Relaxed surfaces of Ba3GeO (Pbcm)

Miller indices refer to the conventional cell with roughly a = 7.5 Å, b = 7.6 Å, c = 21.4 Å. A slab's termination, or an adsorbate's site, needn't be the most stable one. Unless it was free, the lattice is the bulk crystal's, which may come from another functional.

A (221) slab (96 Ba, 32 Ge and 32 O atoms), relaxed in r2SCAN+rVV10 with the first 56 atoms held:
160
Lattice="10.6708 0 0 5.3323 43.0889 0 0 0 26.3694" pbc="T T F"
Ba 4.969 16.858 11.458
O 5.31 38.791 11.5
O 10.645 38.791 11.5
Ba 11.054 41.484 11.485
Ba 10.941 17.633 11.555
Ba 10.346 36.08 11.633
Ge 8.037 19.896 11.833
Ba 7.984 39.141 11.841
Ba 2.699 0.644 11.881
Ge 2.646 19.889 11.889
Ba 11.008 3.706 12.09
O 5.374 0.995 12.222
O 10.709 0.995 12.222
Ba 10.413 22.153 12.167
Ba 15.632 41.39 12.237
Ba 5.714 22.928 12.264
Ba 8.035 1.34 12.61
Ba 2.699 6.725 12.64
Ge 8.148 25.169 12.741
Ge 13.565 25.179 12.66
Ba 5.722 9.002 12.809
Ba 5.714 27.459 12.83
Ba 4.907 3.611 12.85
O 5.374 6.302 12.884
O 10.709 6.302 12.884
Ba 10.413 28.234 12.926
Ba 8.035 5.871 13.175
Ba 7.986 12.039 13.194
Ge 8.037 30.503 13.157
Ge 13.317 30.496 13.212
Ba 10.941 32.766 13.443
O 5.313 11.609 13.485
O 10.648 11.609 13.485
Ba 11.115 14.3 13.519
Ba 4.969 33.541 13.54
Ba 10.3 8.909 13.561
Ge 13.206 35.831 13.628
Ba 2.652 11.186 13.729
Ge 7.789 35.821 13.709
Ba 7.986 16.571 13.76
O 5.313 16.916 14.147
O 10.648 16.916 14.147
Ba 5.722 19.609 14.132
Ba 4.969 38.072 14.105
Ba 10.941 38.847 14.202
Ba 5.014 14.205 14.28
Ba 2.652 17.267 14.488
Ba 13.37 21.858 14.529
Ge 8.037 41.11 14.481
Ge 13.317 41.104 14.536
Ba 11.008 24.92 14.737
Ba 5.081 0.278 14.815
Ba 0.382 1.053 14.912
Ba 10.3 19.516 14.884
O 5.374 22.209 14.869
O 10.709 22.209 14.869
Ba 2.375 12.092 8.092
Ba 5.651 34.06 8.128
Ba 10.313 34.36 8.151
Ba 8.167 11.859 8.35
Ba 5.414 14.728 8.304
Ba 5.247 9.608 8.442
O 5.273 12.084 8.378
O 10.607 12.445 8.46
Ba 2.668 17.449 8.525
Ge 7.9 31.492 8.484
Ba 10.463 14.934 8.789
Ba 10.807 20.309 8.768
Ba 10.315 38.907 8.761
Ba 5.531 39.414 8.83
Ge 13.273 36.274 8.881
O 5.236 17.591 9.029
O 10.706 17.781 8.992
Ba 7.921 17.745 9.139
Ge 8.028 36.481 9.117
Ba 7.991 22.798 9.255
Ba 5.344 25.621 9.422
Ba 10.497 1.07 9.453
Ba 5.623 1.593 9.526
Ba 5.167 20.19 9.611
Ge 8.046 41.57 9.616
O 10.617 22.832 9.723
O 5.397 22.97 9.737
Ba 7.982 28.454 9.72
Ge 13.579 41.75 9.666
Ba 13.34 22.952 10.027
Ba 10.699 30.868 9.978
Ba 5.6 6.049 10.133
Ba 10.312 6.813 10.066
Ge 2.952 3.871 10.347
Ba 10.483 25.538 10.255
O 5.382 27.998 10.374
O 10.655 28.158 10.406
Ge 8.078 3.906 10.51
Ge 7.976 9.271 10.48
Ge 2.603 14.657 10.528
Ge 2.845 9.44 10.616
Ge 7.773 14.632 10.721
Ba 13.363 28.113 10.696
Ba 5.387 30.828 10.746
O 10.659 33.446 10.68
O 5.275 33.488 10.696
Ba 10.812 11.353 10.798
Ba 13.289 33.754 10.798
Ba 4.994 12.314 10.974
Ba 5.512 36.237 11.025
Ba 7.997 33.366 11.086
Ba 13.282 38.56 11.167
Ba 8.072 22.44 15.203
Ba 5.172 24.763 15.344
Ba 13.357 27.634 15.283
Ba 11.028 5.597 15.395
Ge 8.249 3.278 15.649
Ba 5.21 6.558 15.571
Ba 8.065 27.246 15.571
Ba 5.297 30.172 15.624
O 5.408 27.512 15.673
O 10.695 27.554 15.69
Ba 7.991 32.887 15.674
Ge 2.748 3.254 15.842
Ge 2.506 8.471 15.753
Ge 8.046 8.64 15.889
Ge 7.944 14.005 15.859
Ge 2.399 14.04 16.023
O 10.699 32.842 15.963
O 5.301 33.002 15.995
Ba 10.871 35.462 16.115
Ba 10.422 11.862 16.236
Ba 5.709 11.098 16.304
Ba 8.014 38.048 16.343
Ba 10.655 30.132 16.392
Ba 13.372 32.546 16.649
O 5.286 38.03 16.632
O 10.737 38.168 16.646
Ge 7.775 19.25 16.704
Ba 10.399 16.318 16.843
Ge 2.638 19.43 16.754
Ba 5.516 40.809 16.758
Ba 5.524 16.841 16.916
Ba 5.339 35.379 16.947
Ba 13.363 38.202 17.114
Ba 8.101 0.166 17.23
O 0.115 0.32 17.341
Ge 13.326 24.519 17.252
O 5.315 0.13 17.378
Ba 5.152 21.586 17.539
Ge 8.081 24.725 17.488
Ba 5.558 2.977 17.58
Ba 11.039 22.093 17.609
Ba 10.547 40.691 17.601
Ba 2.683 0.461 17.845
O 5.415 5.466 17.909
Ba 10.775 8.303 17.927
Ge 13.454 29.508 17.885
O 10.749 5.827 17.991
Ba 7.855 6.052 18.02
Ba 10.608 3.183 18.065
Ba 11.041 26.639 18.219
Ba 5.032 26.939 18.242
Ba 2.976 5.819 18.277

A (212) slab (96 Ba, 32 Ge and 32 O atoms), relaxed in r2SCAN+rVV10 with the first 67 atoms held:
160
Lattice="16.8749 0 0 3.3718 22.4182 0 0 0 29.1286" pbc="T T F"
Ba 5.415 12.888 12.148
Ba 13.431 13.681 12.069
Ge 12.445 21.687 12.098
Ba 10.358 18.494 12.16
Ba 18.412 19.31 12.153
Ba 6.138 4.968 12.397
Ba 11.135 10.584 12.435
Ba 16.261 16.177 12.397
Ba 4.519 21.773 12.37
O 10.999 7.872 12.727
O 16.061 13.48 12.726
O 5.86 2.283 12.763
O 4.17 19.093 12.764
Ba 10.721 5.187 13.092
Ba 15.712 10.8 13.119
Ba 3.97 16.396 13.092
Ba 9.096 21.989 13.055
Ba 18.694 13.263 13.337
Ba 9.873 14.079 13.33
Ba 14.816 19.685 13.342
Ge 7.786 10.886 13.392
Ba 6.8 18.892 13.421
Ba 17.11 2.934 13.533
Ge 2.505 5.321 13.515
Ba 5.415 8.533 13.522
Ge 12.629 16.53 13.515
Ge 17.455 22.163 13.608
Ba 13.431 7.838 13.913
Ba 8.289 2.262 13.996
O 16.061 8.38 14.336
O 4.247 13.988 14.335
O 10.922 2.79 14.371
O 9.232 19.601 14.372
Ba 1.819 8.908 14.711
Ba 13.552 3.332 14.794
Ge 12.899 11.425 15.099
Ba 4.693 2.637 15.185
Ge 7.602 5.85 15.192
Ba 9.873 8.236 15.174
Ge 17.726 17.059 15.192
Ge 2.322 0.284 15.315
Ba 6.679 14.697 15.286
Ba 15.538 13.903 15.365
Ba 3.607 19.509 15.377
Ba 11.66 20.325 15.37
Ba 11.27 0.37 15.588
Ba 16.261 5.983 15.615
Ba 9.51 17.192 15.615
Ba 4.383 11.6 15.652
O 4.247 8.888 15.944
O 9.309 14.496 15.943
O 15.984 3.298 15.98
O 14.294 20.108 15.981
Ba 15.848 0.586 16.272
Ba 3.97 6.203 16.31
Ba 8.961 11.816 16.337
Ba 14.093 17.412 16.31
Ba 3.121 15.095 16.547
Ge 17.909 11.902 16.609
Ba 11.942 14.278 16.554
Ba 16.924 19.907 16.638
Ba 8.065 20.701 16.559
Ge 12.629 6.336 16.733
Ba 15.538 9.549 16.74
Ge 5.877 17.545 16.733
Ge 7.332 0.761 16.825
Ba 10.358 3.95 16.75
O 17.731 11.281 8.546
Ba 16.873 9.087 8.633
Ba 6.985 6.092 8.792
Ba 12.179 11.712 8.849
Ba 1.937 0.455 8.891
Ba 17.241 17.267 8.925
Ba 5.616 14.814 9.026
Ba 12.134 3.496 9.069
Ba 3.01 12.052 9.122
Ba 8.36 17.995 9.087
Ge 9.466 9.583 9.194
Ge 14.302 15.284 9.225
Ge 4.298 4.089 9.268
Ba 10.91 20.739 9.274
Ge 19.372 20.915 9.407
Ba 0.932 4.485 9.497
O 5.873 12.495 9.635
O 10.78 18.297 9.629
Ba 16.135 21.261 9.571
Ba 11.145 15.478 9.658
O 12.724 1.309 9.79
O 17.8 6.883 9.773
Ba 6.15 9.872 9.764
Ba 16.429 12.887 9.9
Ba 4.593 18.679 10.085
Ba 6.861 2.035 10.221
Ba 12.02 7.49 10.215
Ba 8.577 12.528 10.186
Ba 13.607 18.121 10.35
Ge 2.582 15.301 10.387
Ge 7.56 20.847 10.408
Ge 9.164 4.32 10.501
Ge 14.187 9.906 10.557
Ba 3.324 7.133 10.661
Ba 15.161 1.464 10.759
O 6.083 7.415 10.919
O 11.034 13.092 10.929
O 0.998 1.707 10.99
O 16.085 18.556 10.982
Ba 8.564 7.87 11.704
Ba 3.366 2.473 11.775
Ge 14.118 4.667 11.827
Ge 7.509 15.987 11.758
Ba 16.43 7.134 11.866
Ba 11.41 1.545 12.004
Ge 2.945 10.371 12.053
Ba 6.688 8.89 17.027
Ba 1.526 3.312 17.131
O 9.272 9.468 17.714
O 14.31 15.015 17.724
O 4.123 3.834 17.789
O 19.265 20.652 17.816
Ba 11.912 9.81 17.933
Ba 6.793 4.293 18.084
Ba 2.945 9.074 18.235
Ba 14.787 3.631 18.284
Ge 12.383 1.364 18.409
Ba 16.803 15.515 18.383
Ge 10.818 18.032 18.369
Ge 5.926 12.392 18.549
Ge 17.462 6.655 18.661
Ba 8.933 14.915 18.685
Ba 4.794 21.273 18.663
Ba 4.176 1.238 18.845
Ba 13.789 20.544 18.809
O 7.48 21.037 19.041
O 9.417 4.399 19.11
Ba 9.161 6.88 19.074
O 14.692 9.865 19.135
Ba 14.323 12.399 19.071
O 2.728 15.446 19.051
Ba 19.282 18.127 19.096
Ge 11.131 12.758 19.317
Ba 7.468 18.606 19.429
Ba 9.141 1.583 19.505
Ba 14.165 7.241 19.527
Ba 2.384 12.746 19.498
Ge 16.096 18.357 19.489
Ge 5.757 7.322 19.621
Ba 5.062 15.387 19.678
Ge 0.55 1.797 19.759
Ba 13.143 16.196 19.806
Ba 8.652 10.78 19.908
Ba 17.972 21.888 19.871
Ba 3.356 5.109 19.955
Ba 10.206 20.815 20.077
Ba 11.806 4.117 20.346
O 12.262 21.773 20.306
Ba 16.959 9.596 20.447
O 2.513 10.384 20.412
O 14.178 4.877 20.528
Ba 4.779 10.051 21.198
Ba 16.363 4.454 21.409

A (121) slab (96 Ba, 32 Ge and 32 O atoms), relaxed in r2SCAN+rVV10 with the first 58 atoms held:
160
Lattice="16.869 0 0 6.746 21.6434 0 0 0 28.7897" pbc="T T F"
Ba 18.925 19.632 12.131
O 12.677 0.658 12.349
O 7.577 11.492 12.273
Ba 13.108 3.354 12.422
Ba 2.038 5.671 12.39
Ba 13.758 17.276 12.432
Ge 15.969 14.167 12.478
Ba 10.033 5.636 12.607
Ba 21.828 17.247 12.612
Ba 15.295 0.186 12.844
Ba 10.221 11.797 12.849
Ba 6.496 0.157 13.024
Ge 4.285 3.266 12.978
Ba 7.146 14.079 13.034
Ba 18.216 11.763 13.066
O 7.577 16.775 13.107
O 12.677 5.941 13.183
Ba 8.075 19.444 13.325
Ge 4.259 8.588 13.544
Ba 10.221 16.307 13.561
Ge 15.995 19.404 13.579
Ba 15.295 6.238 13.799
Ba 12.179 8.548 13.798
Ba 18.216 16.273 13.778
O 12.638 11.229 13.94
O 0.869 0.395 14.016
Ba 6.496 6.21 13.979
Ba 13.176 13.892 14.222
Ge 20.927 13.896 14.196
Ge 9.45 3.011 14.593
Ba 17.201 3.015 14.567
O 17.738 5.678 14.85
Ba 7.012 10.697 14.81
O 12.638 16.512 14.774
Ba 12.161 0.634 15.011
Ba 18.198 8.359 14.992
Ba 15.082 10.668 14.99
Ba 3.286 0.599 15.229
Ge 9.249 8.319 15.246
Ge 21.128 19.146 15.211
Ba 12.179 19.106 15.465
O 17.7 10.966 15.607
O 5.931 0.132 15.683
Ba 12.161 5.144 15.723
Ba 6.362 2.828 15.755
Ge 9.223 13.641 15.812
Ba 7.012 16.75 15.766
Ba 3.286 5.11 15.941
Ba 15.082 16.721 15.946
Ba 20.344 11.271 16.182
Ba 15.295 21.303 16.177
Ge 14.408 2.74 16.311
Ba 11.47 11.236 16.4
Ba 17.269 13.553 16.368
O 17.7 16.249 16.441
Ba 23.365 21.274 16.357
O 5.931 5.415 16.517
Ba 18.198 18.918 16.658
Ba 13.381 4.646 7.632
Ba 3.913 12.071 8.217
Ba 8.893 1.767 8.313
Ba 14.127 9.182 8.296
Ge 6.23 3.937 8.358
O 14.293 6.69 8.444
Ba 2.938 4.082 8.634
Ba 11.748 12.079 8.555
O 9.434 17.858 8.604
Ba 16.879 1.523 8.751
Ba 8.671 6.315 8.886
Ba 8.875 20.095 8.856
Ba 20.666 17.923 9.044
O 14.15 11.834 9.067
Ge 17.649 20.247 9.13
O 2.429 1.492 9.155
Ge 5.774 9.561 9.197
Ba 11.67 17.327 9.156
Ba 16.694 6.292 9.436
Ba 13.154 0.726 9.639
Ba 5.052 1.137 9.57
Ba 16.814 11.891 9.585
Ba 7.948 12.074 9.673
Ge 11 3.852 9.809
Ge 5.616 14.426 9.823
Ba 14.211 14.63 9.767
O 2.472 6.303 9.931
O 14.402 17.227 9.944
Ba 16.969 17.15 9.942
Ba 14.598 19.938 10.057
Ba 8.061 16.612 10.202
Ba 5.171 6.532 10.275
Ge 11.096 9.36 10.289
Ge 22.781 20.056 10.317
Ba 19.371 8.941 10.387
O 19.265 11.735 10.421
O 7.614 0.912 10.588
Ba 12.991 6.699 10.678
Ge 11.135 14.381 10.912
Ba 19.618 14.468 11.036
Ge 16.16 3.558 11.234
O 19.405 17.121 11.279
Ba 7.258 3.547 11.362
O 7.696 6.223 11.409
Ba 13.756 11.188 11.567
Ba 2.063 1.237 11.727
Ba 8.022 8.872 11.655
Ge 16.122 8.842 11.776
Ba 4.917 11.366 11.776
Ge 11.061 19.678 11.764
Ba 10.029 0.978 11.866
Ba 20.348 15.929 16.924
Ba 8.591 5.541 17.013
Ge 14.255 8.065 17.014
Ge 9.193 18.872 17.026
Ba 5.486 8.035 17.135
Ba 11.445 15.67 17.063
Ba 16.621 5.719 17.223
O 5.812 10.684 17.38
Ba 6.25 13.36 17.428
O 17.718 21.429 17.51
Ge 14.216 13.349 17.556
Ba 10.758 2.439 17.754
Ge 2.373 2.526 17.877
Ba 17.386 10.208 18.112
O 5.893 15.995 18.202
O 11.111 5.171 18.369
Ba 11.005 7.965 18.403
Ge 2.412 7.547 18.5
Ba 8.336 10.375 18.514
Ge 14.341 18.494 18.472
Ba 5.447 0.295 18.587
Ba 22.525 18.613 18.733
O 22.721 21.323 18.845
Ba 20.154 21.4 18.848
O 11.036 10.604 18.858
Ba 16.166 2.277 19.022
Ge 7.892 2.481 18.967
Ge 19.377 13.054 18.981
Ba 5.56 4.833 19.116
Ba 13.562 5.016 19.204
Ba 8.456 15.77 19.22
Ba 17.223 16.181 19.151
Ba 13.683 10.615 19.353
Ge 7.734 7.346 19.593
O 11.079 15.415 19.635
Ba 8.584 21.223 19.634
O 16.227 5.073 19.722
Ge 19.474 18.303 19.66
Ba 16.457 20.627 19.746
Ba 4.837 10.592 19.904
Ba 11.379 18.455 19.934
Ba 13.498 15.384 20.039
Ba 1.76 4.828 20.234
Ba 10.569 12.825 20.156
O 10.819 20.692 20.186
O 16.084 10.216 20.346
Ge 7.278 12.97 20.432
Ba 16.25 7.725 20.494
Ba 21.484 15.14 20.477
Ba 9.595 4.835 20.572
Ba 16.995 12.261 21.158

A (121) slab (96 Ba, 32 Ge and 32 O atoms), relaxed in r2SCAN+rVV10 with the first 58 atoms held:
160
Lattice="16.869 0 0 6.746 21.6434 0 0 0 28.7897" pbc="T T F"
Ba 18.925 19.632 12.131
O 12.677 0.658 12.349
O 7.577 11.492 12.273
Ba 13.108 3.354 12.422
Ba 2.038 5.671 12.39
Ba 13.758 17.276 12.432
Ge 15.969 14.167 12.478
Ba 10.033 5.636 12.607
Ba 21.828 17.247 12.612
Ba 15.295 0.186 12.844
Ba 10.221 11.797 12.849
Ba 6.496 0.157 13.024
Ge 4.285 3.266 12.978
Ba 7.146 14.079 13.034
Ba 18.216 11.763 13.066
O 7.577 16.775 13.107
O 12.677 5.941 13.183
Ba 8.075 19.444 13.325
Ge 4.259 8.588 13.544
Ba 10.221 16.307 13.561
Ge 15.995 19.404 13.579
Ba 15.295 6.238 13.799
Ba 12.179 8.548 13.798
Ba 18.216 16.273 13.778
O 12.638 11.229 13.94
O 0.869 0.395 14.016
Ba 6.496 6.21 13.979
Ba 13.176 13.892 14.222
Ge 20.927 13.896 14.196
Ge 9.45 3.011 14.593
Ba 17.201 3.015 14.567
O 17.738 5.678 14.85
Ba 7.012 10.697 14.81
O 12.638 16.512 14.774
Ba 12.161 0.634 15.011
Ba 18.198 8.359 14.992
Ba 15.082 10.668 14.99
Ba 3.286 0.599 15.229
Ge 9.249 8.319 15.246
Ge 21.128 19.146 15.211
Ba 12.179 19.106 15.465
O 17.7 10.966 15.607
O 5.931 0.132 15.683
Ba 12.161 5.144 15.723
Ba 6.362 2.828 15.755
Ge 9.223 13.641 15.812
Ba 7.012 16.75 15.766
Ba 3.286 5.11 15.941
Ba 15.082 16.721 15.946
Ba 20.344 11.271 16.182
Ba 15.295 21.303 16.177
Ge 14.408 2.74 16.311
Ba 11.47 11.236 16.4
Ba 17.269 13.553 16.368
O 17.7 16.249 16.441
Ba 23.365 21.274 16.357
O 5.931 5.415 16.517
Ba 18.198 18.918 16.658
Ba 13.335 4.684 7.568
Ba 3.91 12.067 8.216
Ba 8.888 1.769 8.311
Ba 14.151 9.184 8.327
Ge 6.233 3.939 8.357
O 14.292 6.685 8.438
Ba 11.752 12.075 8.546
Ba 2.942 4.077 8.644
O 9.429 17.862 8.603
Ba 16.875 1.538 8.756
Ba 8.867 20.1 8.846
Ba 8.672 6.313 8.887
Ba 20.657 17.938 9.042
O 14.151 11.844 9.07
Ge 17.652 20.253 9.134
O 2.43 1.492 9.156
Ge 5.776 9.561 9.191
Ba 11.664 17.334 9.158
Ba 16.682 6.254 9.423
Ba 13.157 0.742 9.636
Ba 5.049 1.129 9.569
Ba 16.818 11.916 9.575
Ba 7.952 12.07 9.676
Ge 10.999 3.854 9.802
Ge 5.621 14.423 9.82
Ba 14.205 14.632 9.764
O 2.469 6.303 9.929
Ba 16.963 17.147 9.947
O 14.398 17.231 9.944
Ba 14.597 19.938 10.053
Ba 8.058 16.618 10.204
Ba 5.174 6.537 10.272
Ge 11.102 9.361 10.293
Ge 22.785 20.051 10.322
Ba 19.355 8.936 10.379
O 19.266 11.738 10.416
O 7.614 0.913 10.586
Ba 12.991 6.689 10.673
Ge 11.124 14.38 10.907
Ba 19.622 14.473 11.03
Ge 16.179 3.549 11.275
O 19.404 17.122 11.276
Ba 7.26 3.542 11.363
O 7.695 6.223 11.409
Ba 13.758 11.197 11.57
Ba 2.062 1.233 11.729
Ba 8.024 8.873 11.654
Ge 16.111 8.834 11.761
Ba 4.913 11.362 11.774
Ge 11.062 19.681 11.761
Ba 10.032 0.979 11.862
Ba 20.345 15.927 16.928
Ba 8.595 5.545 17.016
Ge 14.266 8.073 17.029
Ge 9.192 18.869 17.029
Ba 5.484 8.034 17.135
Ba 11.446 15.674 17.06
Ba 16.619 5.709 17.219
O 5.813 10.684 17.38
Ba 6.248 13.365 17.427
Ge 14.198 13.358 17.514
O 17.719 21.428 17.514
Ba 10.755 2.434 17.76
Ge 2.384 2.527 17.883
Ba 17.386 10.218 18.117
O 5.894 15.994 18.203
O 11.111 5.168 18.373
Ba 11.022 7.971 18.411
Ge 2.406 7.545 18.496
Ba 8.334 10.369 18.517
Ge 14.338 18.499 18.468
Ba 5.45 0.289 18.586
Ba 22.526 18.612 18.736
O 22.725 21.32 18.845
Ba 20.16 21.404 18.843
O 11.039 10.604 18.861
Ba 16.172 2.275 19.025
Ge 7.886 2.484 18.97
Ge 19.378 13.053 18.987
Ba 5.556 4.837 19.114
Ba 13.559 4.991 19.215
Ba 8.459 15.778 19.221
Ba 17.22 16.165 19.154
Ba 13.695 10.653 19.366
Ge 7.732 7.346 19.599
O 11.078 15.414 19.633
Ba 8.589 21.217 19.632
O 16.226 5.063 19.72
Ge 19.471 18.297 19.656
Ba 16.466 20.613 19.748
Ba 4.835 10.594 19.903
Ba 11.387 18.45 19.944
Ba 13.502 15.369 20.034
Ba 10.566 12.83 20.146
Ba 1.756 4.832 20.244
O 10.825 20.688 20.187
O 16.085 10.222 20.352
Ge 7.275 12.968 20.433
Ba 16.225 7.723 20.463
Ba 21.489 15.138 20.479
Ba 9.598 4.84 20.574
Ba 17.042 12.223 21.222

A (120) slab (96 Ba, 32 Ge and 32 O atoms), relaxed in r2SCAN+rVV10 with the first 54 atoms held:
160
Lattice="16.869 0 0 0 21.3787 0 0 0 29.1787" pbc="T T F"
Ba 13.824 5.345 12.233
Ge 6.073 5.345 12.259
Ba 13.892 16.034 12.368
Ba 0.098 13.751 12.541
Ba 0.098 18.317 12.541
Ba 8.093 13.751 12.761
Ba 8.093 18.317 12.761
Ba 8.784 3.061 13.043
Ba 8.784 7.628 13.043
Ba 16.779 3.061 13.263
Ba 16.779 7.628 13.263
Ba 2.985 5.345 13.436
Ge 10.804 16.034 13.545
Ba 3.053 16.034 13.571
Ge 11.005 0 13.728
Ge 11.005 10.689 13.728
O 2.515 13.36 13.707
O 2.515 18.708 13.707
O 2.554 2.671 13.784
O 2.554 8.019 13.784
Ba 2.056 0 13.985
Ge 11.031 5.345 13.998
Ba 2.056 10.689 13.985
Ba 5.172 2.281 14.346
Ba 5.172 8.409 14.346
Ba 13.242 2.281 14.529
Ba 13.242 8.409 14.529
Ba 13.758 12.97 14.65
Ba 13.758 19.098 14.65
Ba 4.959 12.97 14.832
Ba 4.959 19.098 14.832
Ba 8.075 0 15.193
Ba 8.075 10.689 15.193
Ge 15.969 16.034 15.18
O 7.577 13.36 15.395
O 7.577 18.708 15.395
Ge 15.995 0 15.451
O 7.615 2.671 15.472
O 7.615 8.019 15.472
Ge 15.995 10.689 15.451
Ba 7.078 5.345 15.608
Ge 16.196 5.345 15.634
Ba 7.146 16.034 15.743
Ba 10.221 13.751 15.916
Ba 10.221 18.317 15.916
Ba 1.347 13.751 16.136
Ba 1.347 18.317 16.136
Ba 2.038 3.061 16.418
Ba 2.038 7.628 16.418
Ba 10.033 3.061 16.638
Ba 10.033 7.628 16.638
Ba 13.108 5.345 16.81
Ge 4.058 16.034 16.92
Ba 13.176 16.034 16.946
Ba 10.704 13.359 7.921
Ba 10.704 18.709 7.921
Ba 1.655 13.262 8.219
Ba 1.655 18.806 8.219
Ba 4.043 0.425 8.495
Ba 4.043 10.264 8.495
Ba 3.591 5.345 8.745
O 4.035 13.27 8.808
O 4.035 18.798 8.808
O 4.288 2.812 9.015
O 4.288 7.877 9.015
Ba 4.038 16.034 8.982
Ge 13.001 5.345 9.244
Ge 12.559 11.08 9.223
Ba 6.678 13.307 9.244
Ge 12.399 16.034 9.173
Ba 6.678 18.761 9.244
Ge 12.559 20.988 9.223
Ba 14.732 13.691 9.342
Ba 14.732 18.377 9.342
Ba 15.497 3.041 9.491
Ba 15.497 7.648 9.491
Ba 9.743 5.345 9.811
Ba 6.622 2.905 10.066
Ba 6.622 7.784 10.066
O 9.163 13.335 10.139
Ge 0.927 16.034 10.096
O 9.163 18.733 10.139
Ba 9.437 16.034 10.338
Ge 1.038 10.882 10.404
Ge 1.038 21.186 10.404
O 9.274 2.815 10.536
O 9.274 7.874 10.536
Ba 9.273 0.125 10.56
Ba 9.273 10.564 10.56
Ba 11.943 2.462 10.698
Ba 11.943 8.227 10.698
Ge 0.86 5.345 10.787
Ba 2.836 2.491 11.113
Ba 2.836 8.198 11.113
Ba 3.635 12.896 11.356
Ba 3.635 19.172 11.356
Ba 11.703 13.153 11.554
Ba 11.703 18.915 11.554
Ge 5.904 16.034 11.676
Ba 14.792 0.007 11.75
Ba 14.792 10.682 11.75
Ge 6.033 0.024 11.95
O 14.446 2.659 11.963
O 14.446 8.03 11.963
Ge 6.033 10.666 11.95
O 14.372 13.411 11.999
O 14.372 18.657 11.999
O 12.628 2.722 17.18
O 12.628 7.967 17.18
Ge 4.098 10.713 17.229
O 12.554 13.349 17.216
O 12.554 18.719 17.216
Ge 4.098 21.355 17.229
Ba 12.208 10.697 17.428
Ba 12.208 21.371 17.428
Ge 4.227 5.345 17.503
Ba 15.297 2.464 17.624
Ba 15.297 8.225 17.624
Ba 6.496 2.207 17.823
Ba 6.496 8.483 17.823
Ba 7.295 13.181 18.066
Ba 7.295 18.887 18.066
Ge 9.271 16.034 18.392
Ba 15.057 13.151 18.481
Ba 15.057 18.917 18.481
Ba 0.858 10.815 18.619
O 0.857 13.505 18.643
O 0.857 18.563 18.643
Ba 0.858 21.253 18.619
Ge 9.093 0.193 18.775
Ba 0.693 5.345 18.841
Ge 9.093 10.496 18.775
O 0.968 2.646 19.04
O 0.968 8.044 19.04
Ge 9.204 5.345 19.083
Ba 3.508 13.595 19.113
Ba 3.508 18.473 19.113
Ba 0.388 16.034 19.367
Ba 11.502 13.731 19.687
Ba 11.502 18.337 19.687
Ba 12.268 3.001 19.837
Ba 12.268 7.688 19.837
Ba 3.453 2.618 19.935
Ba 3.453 8.071 19.935
Ge 13.999 16.034 19.935
Ge 14.44 0.39 19.955
Ge 14.601 5.345 20.006
Ge 14.44 10.299 19.955
Ba 6.093 5.345 20.197
O 5.843 13.501 20.164
O 5.843 18.567 20.164
O 6.096 2.581 20.371
O 6.096 8.108 20.371
Ba 6.54 16.034 20.433
Ba 6.088 11.114 20.683
Ba 6.088 20.954 20.683
Ba 8.476 2.573 20.959
Ba 8.476 8.116 20.959
Ba 16.296 2.67 21.258
Ba 16.296 8.019 21.258
